Relaxed surfaces of Ag2ZnGeSe4 (I-4)

Miller indices refer to the conventional cell with roughly a = 5.9 Å, c = 10.9 Å. A slab's termination, or an adsorbate's site, needn't be the most stable one. Unless it was free, the lattice is the bulk crystal's, which may come from another functional.

A (101) slab (6 Ag, 3 Ge, 12 Se and 3 Zn atoms), relaxed in r2SCAN+rVV10 with the first 10 atoms held:
24
Lattice="5.9791 0 0 -2.9896 6.2264 0 0 0 29.3073" pbc="T T F"
Ag 0 5.751 11.618
Se -1.537 3.753 12.445
Zn 0 1.92 12.929
Se 1.685 6.202 13.617
Ge 2.99 4.316 14.24
Se 1.537 2.5 14.733
Ag 2.99 0.485 15.551
Se -1.685 4.808 16.165
Ag 0 2.88 16.862
Se 4.442 0.882 17.69
Se 1.527 0.259 7.306
Se -1.252 2.621 8.134
Zn -0.262 4.785 8.414
Ge 0.073 0.864 8.987
Se 1.703 5.217 9.696
Ag 3.229 3.106 10.143
Se 1.319 1.467 10.962
Zn 3 5.283 18.135
Se 1.7 3.313 18.873
Ge 3.026 1.437 19.516
Se -1.319 5.716 19.929
Ag -0.272 3.339 20.471
Ag -0.152 0.572 21.171
Se 3.869 1.985 21.67

A (101) slab (12 Ag, 6 Ge, 24 Se and 6 Zn atoms), relaxed in r2SCAN+rVV10 with the first 22 atoms held:
48
Lattice="6.9069 0 0 -1.7309 10.78 0 0 0 30.1344" pbc="T T F"
Se 3.332 3.586 11.747
Se -0.987 8.976 11.747
Ag 0.865 2.901 12.445
Ag 3.453 8.291 12.445
Se -0.27 5.152 13.272
Se 2.317 10.542 13.272
Zn 4.319 4.559 13.756
Zn 0 9.949 13.756
Se 0.543 1.187 14.444
Se 3.131 6.577 14.444
Ge 5.184 0.827 15.067
Ge 0.865 6.217 15.067
Se 4.176 2.922 15.561
Se -0.143 8.312 15.561
Ag 1.731 2.485 16.378
Ag 4.319 7.875 16.378
Se 0.744 4.828 16.992
Se 3.332 10.218 16.992
Ag 5.184 4.143 17.69
Ag 0.865 9.533 17.69
Se 1.46 1.004 18.517
Se 4.048 6.394 18.517
Se 2.059 4.306 8.024
Se 4.854 9.361 8.007
Ag 3.076 2.11 8.486
Se 5.472 5.482 8.914
Se 1.303 10.487 8.987
Zn 0.065 3.645 9.219
Zn 3.021 8.767 9.288
Ge -0.943 10.325 9.805
Ge 3.364 5.058 9.89
Se 6.619 1.637 10.412
Se 2.174 7.01 10.544
Ag 4.041 1.136 11.041
Ag -0.442 6.504 11.069
Zn 6.078 0.38 19.06
Zn 1.785 5.744 19.103
Se 4.886 2.407 19.645
Se 0.48 7.759 19.618
Ge 2.611 2.119 20.343
Ge 5.152 7.316 20.423
Se 3.991 9.425 20.735
Se 1.715 4.207 20.939
Ag 6.042 4.194 21.102
Ag 1.378 9.525 21.204
Ag -1.141 10.641 21.934
Se 2.736 0.981 22.413
Se 5.017 6.166 22.354

A (103) slab (8 Ag, 4 Ge, 16 Se and 4 Zn atoms), relaxed in r2SCAN+rVV10 with the first 12 atoms held:
32
Lattice="5.9791 0 0 -2.9896 10.5008 0 0 0 26.5414" pbc="T T F"
Se 1.685 6.207 11.192
Zn 2.99 8.235 11.567
Se 1.452 10.064 12.063
Ag 0 1.708 12.344
Se 4.294 3.726 12.702
Ag 0 5.682 13.122
Se -1.452 7.836 13.42
Ge 0 9.655 13.899
Se 1.685 1.1 14.302
Zn 2.99 3.128 14.677
Se 1.452 4.958 15.173
Ag 2.99 7.102 15.454
Se 1.311 7.675 7.181
Se 4.746 0.972 7.704
Ge 2.365 9.293 8.27
Se 4.332 4.623 8.845
Zn -0.271 2.693 9.102
Ag -0.064 6.704 9.208
Se -1.72 8.952 9.597
Ag 3.32 0.276 9.795
Se 1.683 2.332 10.367
Ge 3.017 4.299 10.789
Se 1.414 9.254 15.762
Se 4.558 2.699 16.502
Ag 0.359 0.635 16.572
Ge -0.025 4.588 17.038
Se -1.183 6.669 17.377
Zn -0.334 9.056 17.378
Ag 2.489 2.137 18.053
Ag 2.859 5.529 18.406
Se -1.559 10.369 18.766
Se 0.981 4.085 19.08

A (102) slab (12 Ag, 6 Ge, 24 Se and 6 Zn atoms), relaxed in r2SCAN+rVV10 with the first 16 atoms held:
48
Lattice="5.9791 0 0 0 16.1963 0 0 0 24.738" pbc="T T F"
Se 1.537 3.648 11.233
Se 1.305 15.673 11.318
Ag 2.99 1.476 11.354
Ge 2.99 5.525 11.354
Se 1.685 7.512 11.375
Zn 2.99 9.574 11.354
Ag 2.99 13.624 11.354
Se 1.452 11.465 11.489
Se 4.527 9.539 13.249
Se 4.294 5.368 13.334
Ag 0 3.318 13.37
Ag 0 7.367 13.37
Ge 0 11.416 13.37
Se 4.675 13.403 13.392
Zn 0 15.465 13.37
Se 4.442 1.16 13.505
Se 1.775 12.02 6.948
Se 1.105 3.85 6.994
Se 1.331 8.205 7.039
Se 1.37 15.812 7.437
Ag 2.279 5.931 7.846
Ag 2.577 2.014 7.935
Ge 2.399 10.001 7.913
Zn 2.708 13.971 8.058
Zn 0.192 3.684 9.135
Ag 0.326 11.658 9.107
Ag 0.063 7.504 9.249
Se 4.279 9.805 9.277
Se 4.684 13.79 9.318
Ge 5.966 15.845 9.342
Se 4.703 1.632 9.372
Se 4.372 5.506 9.428
Se 1.38 11.456 15.298
Se 1.588 15.348 15.256
Ge 3.021 1.052 15.449
Se 1.693 3.066 15.376
Zn 2.99 5.058 15.365
Se 1.607 7.171 15.467
Ag 3.054 9.444 15.476
Ag 3.413 13.371 15.726
Ge 5.605 7.236 16.635
Ag 5.519 2.962 16.74
Zn 5.579 11.392 16.891
Ag 5.543 15.023 16.922
Se 4.505 5.317 17.289
Se 4.105 0.994 17.491
Se 4.715 9.151 17.53
Se 4.412 12.975 18.047
